Relaxed structures: Cmce Ga(100) on P63/mmc AlTi4N3(0001)

2 cells of Ga(100) on 9 of AlTi4N3(0001), with [011] along [11-20]; the film is strained by +2.3% and −0.3% in the plane and −1.4% along its normal. The learned potential PET-MAD placed the film on the substrate, for up to three pairs of terminations. DFT then relaxed up to 6 Å on each side of the interface, with the rest of the substrate held and the rest of the film rigid, and the same atoms of each slab alone.

The interface (Al9Ga48N27Ti36), relaxed in r2SCAN+rVV10:
120
Lattice="8.9354 0 0 -4.4677 7.7383 0 0 0 35.84" pbc="T T F"
Al 1.485 0.855 6.658
Al 4.464 0.855 6.658
Al 7.442 0.855 6.658
Al -0.004 3.435 6.658
Al 2.974 3.435 6.658
Al 5.953 3.435 6.658
Al -1.493 6.014 6.658
Al 1.485 6.014 6.658
Al 4.464 6.014 6.658
Ti 1.485 2.578 8.879
Ti 4.463 2.578 8.879
Ti 7.442 2.578 8.879
Ti -0.004 5.157 8.879
Ti 2.974 5.157 8.879
Ti 5.953 5.157 8.879
Ti -1.494 7.737 8.879
Ti 1.485 7.737 8.879
Ti 4.463 7.737 8.879
N -0.004 1.719 10.032
N 2.975 1.719 10.032
N 5.953 1.719 10.032
N -1.493 4.298 10.032
N 1.486 4.298 10.032
N 4.464 4.298 10.032
N -2.982 6.878 10.032
N -0.004 6.878 10.032
N 2.975 6.878 10.032
Ti 1.482 0.859 11.227
Ti 4.461 0.859 11.227
Ti 7.439 0.859 11.227
Ti -0.007 3.438 11.227
Ti 2.972 3.438 11.227
Ti 5.95 3.438 11.227
Ti -1.496 6.018 11.227
Ti 1.482 6.018 11.227
Ti 4.461 6.018 11.227
N 8.926 0.002 12.469
N 1.48 2.583 12.473
N 4.461 2.576 12.468
N 7.437 2.582 12.471
N -0.008 5.156 12.477
N 2.964 5.155 12.472
N 5.952 5.157 12.469
N -1.494 7.734 12.471
N 1.479 7.735 12.469
Ti -0.019 1.732 13.733
Ti 2.964 1.718 13.727
Ti 5.956 1.711 13.727
Ti -1.502 4.291 13.746
Ti 1.475 4.292 13.746
Ti 4.458 4.297 13.72
Ti -2.987 6.88 13.726
Ti -0.001 6.88 13.741
Ti 2.958 6.88 13.727
N 1.476 0.877 14.928
N 2.962 3.425 14.937
N 5.949 3.449 14.945
N -1.491 6.019 14.937
N 4.455 6.013 14.906
N 4.46 0.83 14.952
N 7.436 0.86 14.96
N -0.02 3.447 14.966
N 1.486 6.003 14.957
Ti 4.463 2.558 16.031
Ti 4.464 7.734 15.995
Ti 2.961 0.01 16.059
Ti 1.463 2.578 16.086
Ti 7.424 2.58 16.117
Ti 3.007 5.133 16.058
Ti -0.01 5.176 16.116
Ti 5.939 5.172 16.061
Ti 1.497 7.712 16.106
Ga -0.076 1.469 18.202
Ga 5.904 1.634 18.248
Ga 2.891 1.751 18.192
Ga 4.748 4.119 18.157
Ga -1.494 4.531 18.233
Ga 1.542 4.543 18.242
Ga 3.652 6.548 18.194
Ga -0.162 6.984 18.212
Ga 4.931 2.856 20.433
Ga 2.413 3.283 20.37
Ga -1.664 6.67 20.373
Ga -4.102 7.299 20.391
Ga 5.236 0.145 20.477
Ga 2.421 6.01 20.5
Ga 0.059 2.196 20.61
Ga -1.572 4.035 20.665
Ga 3.502 0.248 22.644
Ga 1.802 2.058 22.642
Ga 8.306 0.86 22.692
Ga 5.885 1.459 22.711
Ga 5.701 4.132 22.687
Ga 1.647 4.738 22.704
Ga -0.768 5.352 22.715
Ga 4.034 5.961 22.67
Ga 5.118 0.129 24.865
Ga 0.17 2.204 24.874
Ga 4.965 2.784 24.876
Ga 2.552 3.421 24.866
Ga -1.584 3.998 24.865
Ga 2.404 6.073 24.874
Ga -1.737 6.653 24.876
Ga -4.149 7.29 24.866
Ga 3.452 0.217 27.069
Ga 8.342 0.946 27.075
Ga 5.883 1.389 27.066
Ga 1.841 2.124 27.064
Ga 5.686 4.086 27.069
Ga 1.641 4.815 27.075
Ga -0.819 5.259 27.066
Ga 4.075 5.993 27.064
Ga 4.99 0.028 29.301
Ga 0.307 2.315 29.301
Ga 4.954 2.627 29.299
Ga 2.574 3.582 29.301
Ga -1.711 3.898 29.301
Ga 2.541 6.184 29.301
Ga -1.748 6.497 29.299
Ga -4.127 7.451 29.301

The strained slab of Cmce Ga(100) alone (Ga48), relaxed in r2SCAN+rVV10:
48
Lattice="8.9354 0 0 -4.4677 7.7383 0 0 0 25.6" pbc="T T F"
Ga 3.579 0.369 7.329
Ga 8.237 0.698 7.333
Ga 5.861 1.631 7.329
Ga 1.583 1.962 7.332
Ga 5.813 4.238 7.329
Ga 1.536 4.567 7.333
Ga -0.841 5.5 7.33
Ga 3.817 5.83 7.332
Ga 5.118 0.165 9.538
Ga 0.047 2.164 9.541
Ga 4.917 2.86 9.54
Ga 2.483 3.336 9.54
Ga -1.583 4.034 9.538
Ga 2.28 6.033 9.541
Ga -1.784 6.729 9.541
Ga 4.717 7.204 9.54
Ga 3.451 0.285 11.73
Ga 8.244 0.847 11.726
Ga 5.857 1.479 11.726
Ga 1.713 2.039 11.727
Ga 5.685 4.154 11.73
Ga 1.542 4.716 11.726
Ga -0.845 5.348 11.726
Ga 3.947 5.908 11.727
Ga 5.059 0.12 13.884
Ga 0.111 2.196 13.893
Ga 4.905 2.775 13.895
Ga 2.493 3.412 13.885
Ga -1.643 3.99 13.884
Ga 2.345 6.065 13.893
Ga -1.796 6.645 13.895
Ga 4.727 7.282 13.885
Ga 3.393 0.209 16.088
Ga 8.283 0.938 16.094
Ga 5.824 1.381 16.085
Ga 1.782 2.116 16.083
Ga 5.627 4.078 16.088
Ga 1.582 4.807 16.094
Ga -0.878 5.25 16.085
Ga 4.016 5.985 16.083
Ga 4.931 0.02 18.32
Ga 0.248 2.306 18.321
Ga 4.895 2.619 18.318
Ga 2.515 3.574 18.32
Ga -1.77 3.889 18.32
Ga 2.482 6.176 18.321
Ga -1.807 6.488 18.318
Ga -4.186 7.443 18.32
